Relaxed structures from a DFT study of Rh(EtCp)(chd) adsorbed on Rh(111)

They can include metastable forms and reference structures, such as a clean host or a free molecule. Learned potentials proposed many of the starting structures, and made any amorphous part.

A slab (C13H17Rh101), relaxed in rev-vdW-DF2 with the first 50 atoms held:
131
Lattice="13.4753 0 0 -6.7377 11.67 0 0 0 27.5" pbc="T T F"
Rh 0 1.556 6
Rh 2.695 1.556 6
Rh 5.39 1.556 6
Rh 8.085 1.556 6
Rh 10.78 1.556 6
Rh -1.347 3.89 6
Rh 1.348 3.89 6
Rh 4.043 3.89 6
Rh 6.738 3.89 6
Rh 9.433 3.89 6
Rh -2.695 6.224 6
Rh 0 6.224 6
Rh 2.695 6.224 6
Rh 5.39 6.224 6
Rh 8.085 6.224 6
Rh -4.043 8.558 6
Rh -1.347 8.558 6
Rh 1.348 8.558 6
Rh 4.043 8.558 6
Rh 6.738 8.558 6
Rh -5.39 10.892 6
Rh -2.695 10.892 6
Rh 0 10.892 6
Rh 2.695 10.892 6
Rh 5.39 10.892 6
Rh 1.348 0.778 8.2
Rh 4.043 0.778 8.2
Rh 6.738 0.778 8.2
Rh 9.433 0.778 8.2
Rh 12.128 0.778 8.2
Rh 0 3.112 8.2
Rh 2.695 3.112 8.2
Rh 5.39 3.112 8.2
Rh 8.085 3.112 8.2
Rh 10.78 3.112 8.2
Rh -1.347 5.446 8.2
Rh 1.348 5.446 8.2
Rh 4.043 5.446 8.2
Rh 6.738 5.446 8.2
Rh 9.433 5.446 8.2
Rh -2.695 7.78 8.2
Rh 0 7.78 8.2
Rh 2.695 7.78 8.2
Rh 5.39 7.78 8.2
Rh 8.085 7.78 8.2
Rh -4.043 10.114 8.2
Rh -1.347 10.114 8.2
Rh 1.348 10.114 8.2
Rh 4.043 10.114 8.2
Rh 6.738 10.114 8.2
Rh 5.39 0.001 10.357
Rh 1.346 2.331 10.357
Rh 4.042 2.334 10.355
Rh 6.737 2.334 10.356
Rh 9.434 2.331 10.359
Rh 12.127 2.33 10.357
Rh -2.695 4.668 10.36
Rh 0 4.668 10.36
Rh 2.695 4.67 10.358
Rh 5.39 4.67 10.354
Rh 8.085 4.67 10.357
Rh -4.044 7.003 10.356
Rh -1.347 7.003 10.361
Rh 1.349 7.003 10.357
Rh 4.043 7.015 10.378
Rh 6.736 7.013 10.377
Rh -2.696 9.336 10.358
Rh 0.002 9.337 10.359
Rh 2.702 9.333 10.364
Rh 5.392 9.33 10.381
Rh 8.079 9.333 10.367
Rh -4.049 11.667 10.358
Rh 1.353 11.667 10.36
Rh 4.059 11.66 10.379
Rh 6.725 11.662 10.376
Rh 0.004 1.58 12.525
Rh 2.702 1.562 12.529
Rh 5.392 1.556 12.529
Rh 8.081 1.561 12.528
Rh 10.78 1.58 12.525
Rh -1.346 3.894 12.531
Rh 1.349 3.888 12.532
Rh 4.042 3.882 12.526
Rh 6.741 3.883 12.526
Rh 9.434 3.889 12.53
Rh -2.69 6.222 12.53
Rh -0.002 6.221 12.529
Rh 2.676 6.211 12.528
Rh 5.387 6.191 12.517
Rh 8.105 6.213 12.526
Rh -4.022 8.552 12.525
Rh -1.346 8.559 12.529
Rh 1.334 8.552 12.527
Rh -5.353 10.914 12.508
Rh -2.688 10.893 12.53
Rh -0.005 10.893 12.529
Rh 2.659 10.91 12.511
Rh 4.02 8.545 12.604
Rh 6.766 8.552 12.598
Rh 5.383 10.896 12.656
H 5.213 6.146 14.583
C 4.672 10.388 14.729
C 6.139 10.444 14.794
C 4.285 8.976 14.875
C 6.64 9.064 14.905
H 6.751 11.335 14.938
H 3.999 11.218 14.952
H 7.674 8.812 15.138
H 7.644 6.349 15.194
C 5.492 8.206 15.156
H 3.286 8.662 15.182
C 5.526 6.746 15.488
C 6.87 6.221 15.971
H 6.806 5.145 16.186
H 4.72 6.528 16.211
Rh 5.517 9.684 16.803
H 7.204 6.744 16.88
H 0.108 0.295 17.782
C 6.512 11.004 18.185
H -5.012 10.141 18.252
H 11.162 0.049 18.426
C 5.125 10.886 18.503
H 5.34 7.501 18.58
C 5.679 8.541 18.619
C 4.67 9.544 18.73
H 7.752 8.011 18.813
H 3.607 9.317 18.836
C 7.569 10.186 18.892
C 7.057 8.767 19.207
H -5.594 10.711 19.813
H 7.011 8.598 20.299

A slab (C13H17Rh101), relaxed in rev-vdW-DF2 with the first 50 atoms held:
131
Lattice="13.4753 0 0 -6.7377 11.67 0 0 0 27.5" pbc="T T F"
Rh 0 1.556 6
Rh 2.695 1.556 6
Rh 5.39 1.556 6
Rh 8.085 1.556 6
Rh 10.78 1.556 6
Rh -1.347 3.89 6
Rh 1.348 3.89 6
Rh 4.043 3.89 6
Rh 6.738 3.89 6
Rh 9.433 3.89 6
Rh -2.695 6.224 6
Rh 0 6.224 6
Rh 2.695 6.224 6
Rh 5.39 6.224 6
Rh 8.085 6.224 6
Rh -4.043 8.558 6
Rh -1.347 8.558 6
Rh 1.348 8.558 6
Rh 4.043 8.558 6
Rh 6.738 8.558 6
Rh -5.39 10.892 6
Rh -2.695 10.892 6
Rh 0 10.892 6
Rh 2.695 10.892 6
Rh 5.39 10.892 6
Rh 1.348 0.778 8.2
Rh 4.043 0.778 8.2
Rh 6.738 0.778 8.2
Rh 9.433 0.778 8.2
Rh 12.128 0.778 8.2
Rh 0 3.112 8.2
Rh 2.695 3.112 8.2
Rh 5.39 3.112 8.2
Rh 8.085 3.112 8.2
Rh 10.78 3.112 8.2
Rh -1.347 5.446 8.2
Rh 1.348 5.446 8.2
Rh 4.043 5.446 8.2
Rh 6.738 5.446 8.2
Rh 9.433 5.446 8.2
Rh -2.695 7.78 8.2
Rh 0 7.78 8.2
Rh 2.695 7.78 8.2
Rh 5.39 7.78 8.2
Rh 8.085 7.78 8.2
Rh -4.043 10.114 8.2
Rh -1.347 10.114 8.2
Rh 1.348 10.114 8.2
Rh 4.043 10.114 8.2
Rh 6.738 10.114 8.2
Rh 2.693 0 10.358
Rh 5.392 0.001 10.359
Rh 1.341 2.331 10.358
Rh 4.042 2.335 10.357
Rh 6.743 2.331 10.36
Rh 9.448 2.324 10.378
Rh 12.115 2.326 10.377
Rh -0.002 4.665 10.357
Rh 2.695 4.668 10.355
Rh 5.39 4.668 10.356
Rh 8.086 4.665 10.359
Rh 10.779 4.664 10.357
Rh -4.042 7.002 10.36
Rh -1.348 7.001 10.36
Rh 1.347 7.004 10.358
Rh 4.042 7.004 10.354
Rh 6.738 7.004 10.357
Rh -5.392 9.337 10.356
Rh -2.695 9.337 10.361
Rh 0.002 9.337 10.357
Rh 2.695 9.349 10.378
Rh 5.389 9.347 10.378
Rh 1.354 11.667 10.363
Rh 4.044 11.664 10.381
Rh 6.731 11.667 10.367
Rh 0.037 1.577 12.509
Rh 2.701 1.557 12.53
Rh 5.385 1.557 12.529
Rh 8.048 1.574 12.511
Rh -1.344 3.914 12.525
Rh 1.355 3.896 12.529
Rh 4.044 3.89 12.529
Rh 6.733 3.895 12.528
Rh 9.432 3.915 12.525
Rh -2.693 6.228 12.531
Rh 0.001 6.222 12.532
Rh 2.694 6.216 12.526
Rh 5.394 6.217 12.526
Rh 8.086 6.223 12.531
Rh 1.328 8.545 12.528
Rh 4.04 8.525 12.517
Rh 6.757 8.547 12.526
Rh -4.037 8.556 12.53
Rh -1.349 8.555 12.529
Rh -5.37 10.886 12.525
Rh -2.693 10.893 12.529
Rh -0.014 10.885 12.527
Rh 2.672 10.878 12.602
Rh 5.418 10.887 12.6
Rh 10.774 1.56 12.656
H 3.877 8.478 14.583
C 10.04 1.047 14.724
C 11.507 1.113 14.802
H 9.36 1.873 14.941
H 12.111 2.008 14.949
C 2.924 11.303 14.868
C 5.277 11.407 14.917
H 6.299 8.698 15.216
C 4.134 10.54 15.159
H 1.925 10.983 15.171
H 6.312 11.161 15.153
C 4.175 9.081 15.49
C 5.518 8.565 15.987
H 5.459 7.49 16.203
H 3.364 8.857 16.205
Rh 10.864 0.348 16.805
H 5.84 9.092 16.898
H -1.32 2.636 17.818
C 11.818 1.672 18.212
H 0.301 0.828 18.336
H 9.72 2.372 18.404
C 10.425 1.544 18.496
H 3.925 9.831 18.574
C 4.255 10.874 18.623
C 9.974 0.199 18.712
H 2.173 11.634 18.792
C 12.861 0.863 18.947
H 6.327 10.359 18.861
C 5.617 11.107 19.244
H -0.336 1.388 19.88
H 5.548 10.932 20.333

A slab (C13H17Rh101), relaxed in rev-vdW-DF2 with the first 50 atoms held:
131
Lattice="13.4753 0 0 -6.7377 11.67 0 0 0 27.5" pbc="T T F"
Rh 0 1.556 6
Rh 2.695 1.556 6
Rh 5.39 1.556 6
Rh 8.085 1.556 6
Rh 10.78 1.556 6
Rh -1.347 3.89 6
Rh 1.348 3.89 6
Rh 4.043 3.89 6
Rh 6.738 3.89 6
Rh 9.433 3.89 6
Rh -2.695 6.224 6
Rh 0 6.224 6
Rh 2.695 6.224 6
Rh 5.39 6.224 6
Rh 8.085 6.224 6
Rh -4.043 8.558 6
Rh -1.347 8.558 6
Rh 1.348 8.558 6
Rh 4.043 8.558 6
Rh 6.738 8.558 6
Rh -5.39 10.892 6
Rh -2.695 10.892 6
Rh 0 10.892 6
Rh 2.695 10.892 6
Rh 5.39 10.892 6
Rh 1.348 0.778 8.2
Rh 4.043 0.778 8.2
Rh 6.738 0.778 8.2
Rh 9.433 0.778 8.2
Rh 12.128 0.778 8.2
Rh 0 3.112 8.2
Rh 2.695 3.112 8.2
Rh 5.39 3.112 8.2
Rh 8.085 3.112 8.2
Rh 10.78 3.112 8.2
Rh -1.347 5.446 8.2
Rh 1.348 5.446 8.2
Rh 4.043 5.446 8.2
Rh 6.738 5.446 8.2
Rh 9.433 5.446 8.2
Rh -2.695 7.78 8.2
Rh 0 7.78 8.2
Rh 2.695 7.78 8.2
Rh 5.39 7.78 8.2
Rh 8.085 7.78 8.2
Rh -4.043 10.114 8.2
Rh -1.347 10.114 8.2
Rh 1.348 10.114 8.2
Rh 4.043 10.114 8.2
Rh 6.738 10.114 8.2
Rh 0 0 10.358
Rh 2.696 0 10.359
Rh 5.393 0.004 10.359
Rh 8.085 0.007 10.357
Rh 10.779 0.003 10.357
Rh -1.35 2.336 10.353
Rh 1.349 2.334 10.36
Rh 4.047 2.336 10.357
Rh 6.741 2.346 10.373
Rh 9.434 2.355 10.383
Rh -0.003 4.667 10.358
Rh 2.697 4.668 10.36
Rh 5.399 4.664 10.368
Rh 8.086 4.669 10.381
Rh 10.766 4.662 10.376
Rh -1.356 6.995 10.36
Rh 1.347 7.002 10.357
Rh 4.049 6.997 10.36
Rh 6.75 6.994 10.377
Rh 9.42 6.993 10.374
Rh -2.696 9.332 10.356
Rh 0 9.336 10.355
Rh 2.695 9.335 10.354
Rh 5.392 9.333 10.358
Rh 8.085 9.331 10.355
Rh 5.376 1.544 12.531
Rh 8.084 1.51 12.518
Rh 10.809 1.541 12.521
Rh 0.01 1.552 12.527
Rh 2.695 1.553 12.528
Rh -1.324 3.88 12.521
Rh 1.349 3.89 12.531
Rh 4.03 3.883 12.527
Rh -2.655 6.242 12.508
Rh 0.009 6.224 12.53
Rh 2.692 6.225 12.529
Rh 5.357 6.24 12.512
Rh -4.035 8.589 12.521
Rh -1.34 8.561 12.528
Rh 1.35 8.557 12.528
Rh 4.041 8.562 12.528
Rh 6.738 8.581 12.524
Rh -5.387 10.896 12.53
Rh -2.69 10.891 12.53
Rh -0.002 10.88 12.526
Rh 2.701 10.877 12.524
Rh 5.393 10.888 12.529
Rh 6.718 3.879 12.602
Rh 9.437 3.856 12.717
Rh 8.093 6.243 12.658
H 8.344 1.443 14.66
C 7.219 4.214 14.706
C 7.404 5.686 14.737
C 8.847 5.981 14.728
C 8.56 3.595 14.824
H 10.837 1.884 14.944
C 9.546 4.683 14.853
H 6.607 6.399 14.953
H 9.31 6.939 14.97
H 10.6 4.587 15.114
H 6.338 3.737 15.151
C 8.725 2.201 15.395
C 10.14 1.823 15.804
H 10.172 0.789 16.175
H 8.036 2.102 16.254
H 10.526 2.491 16.591
Rh 8.308 5.065 16.72
H -2.672 5.137 17.972
H 6.203 6.4 18.02
H -3.266 7.531 18.049
H 7.976 8.134 17.995
C 9.779 5.441 18.216
C 7.243 6.14 18.24
C 8.879 4.409 18.631
C 7.498 4.796 18.651
C -3.862 6.867 18.693
C 8.129 7.285 18.679
H 9.184 3.373 18.795
H 6.706 4.062 18.812
H -3.431 6.96 19.707
H 7.804 7.635 19.676

A slab (C13H17Rh101), relaxed in rev-vdW-DF2 with the first 50 atoms held:
131
Lattice="13.4753 0 0 -6.7377 11.67 0 0 0 27.5" pbc="T T F"
Rh 0 1.556 6
Rh 2.695 1.556 6
Rh 5.39 1.556 6
Rh 8.085 1.556 6
Rh 10.78 1.556 6
Rh -1.347 3.89 6
Rh 1.348 3.89 6
Rh 4.043 3.89 6
Rh 6.738 3.89 6
Rh 9.433 3.89 6
Rh -2.695 6.224 6
Rh 0 6.224 6
Rh 2.695 6.224 6
Rh 5.39 6.224 6
Rh 8.085 6.224 6
Rh -4.043 8.558 6
Rh -1.347 8.558 6
Rh 1.348 8.558 6
Rh 4.043 8.558 6
Rh 6.738 8.558 6
Rh -5.39 10.892 6
Rh -2.695 10.892 6
Rh 0 10.892 6
Rh 2.695 10.892 6
Rh 5.39 10.892 6
Rh 1.348 0.778 8.2
Rh 4.043 0.778 8.2
Rh 6.738 0.778 8.2
Rh 9.433 0.778 8.2
Rh 12.128 0.778 8.2
Rh 0 3.112 8.2
Rh 2.695 3.112 8.2
Rh 5.39 3.112 8.2
Rh 8.085 3.112 8.2
Rh 10.78 3.112 8.2
Rh -1.347 5.446 8.2
Rh 1.348 5.446 8.2
Rh 4.043 5.446 8.2
Rh 6.738 5.446 8.2
Rh 9.433 5.446 8.2
Rh -2.695 7.78 8.2
Rh 0 7.78 8.2
Rh 2.695 7.78 8.2
Rh 5.39 7.78 8.2
Rh 8.085 7.78 8.2
Rh -4.043 10.114 8.2
Rh -1.347 10.114 8.2
Rh 1.348 10.114 8.2
Rh 4.043 10.114 8.2
Rh 6.738 10.114 8.2
Rh 2.695 0 10.357
Rh 5.39 0 10.356
Rh 8.087 -0.001 10.359
Rh -1.347 2.333 10.36
Rh 1.349 2.336 10.357
Rh 4.044 2.341 10.358
Rh 6.737 2.337 10.358
Rh 9.433 2.335 10.36
Rh -2.696 4.668 10.36
Rh 0.002 4.669 10.356
Rh 2.696 4.677 10.368
Rh 5.389 4.684 10.378
Rh 8.082 4.67 10.357
Rh -1.346 7.001 10.358
Rh 1.359 6.997 10.377
Rh 4.038 7.004 10.38
Rh 6.723 6.994 10.378
Rh 9.431 7.002 10.358
Rh -2.695 9.336 10.356
Rh 0.002 9.335 10.356
Rh 2.707 9.329 10.377
Rh 5.385 9.333 10.364
Rh 8.08 9.332 10.359
Rh 4.042 11.668 10.356
Rh 6.737 11.668 10.357
Rh 2.697 1.548 12.529
Rh 5.395 1.547 12.528
Rh 0.004 1.554 12.53
Rh 8.086 1.557 12.532
Rh 10.784 1.559 12.529
Rh 4.043 3.848 12.51
Rh -1.348 3.886 12.53
Rh 1.336 3.873 12.528
Rh 6.758 3.876 12.522
Rh 9.439 3.887 12.531
Rh -2.693 6.223 12.531
Rh -0.015 6.211 12.527
Rh 8.111 6.214 12.523
Rh -4.031 8.559 12.529
Rh -1.351 8.558 12.526
Rh 1.326 8.574 12.516
Rh 6.777 8.583 12.51
Rh -5.382 10.896 12.529
Rh -2.691 10.89 12.529
Rh -0.002 10.895 12.527
Rh 2.697 10.914 12.526
Rh 5.397 10.909 12.527
Rh 2.682 6.198 12.607
Rh 4.044 8.586 12.601
Rh 5.402 6.227 12.656
H 1.339 8.702 14.595
C 5.327 7.155 14.713
C 4.682 5.836 14.801
C 4.268 8.168 14.85
C 3.231 6.053 14.919
H 6.379 7.357 14.925
H 5.177 4.878 14.959
H 2.519 5.265 15.164
H 0.36 6.471 15.201
C 3.02 7.473 15.155
H 4.47 9.196 15.159
C 1.723 8.14 15.495
C 0.624 7.207 15.982
H -0.288 7.775 16.211
H 1.921 8.948 16.22
Rh 4.333 6.783 16.8
H 0.932 6.655 16.884
H 5.862 4.644 17.815
C 5.133 5.359 18.21
H 3.549 3.933 18.358
H 6.655 6.965 18.388
C 5.607 6.676 18.485
C 3.247 7.155 18.621
H 2.443 7.898 18.574
C 4.58 7.655 18.705
H 1.907 5.492 18.829
H 4.817 8.717 18.782
C 3.962 4.761 18.955
C 2.876 5.82 19.232
H 4.323 4.307 19.896
H 2.724 5.954 20.319
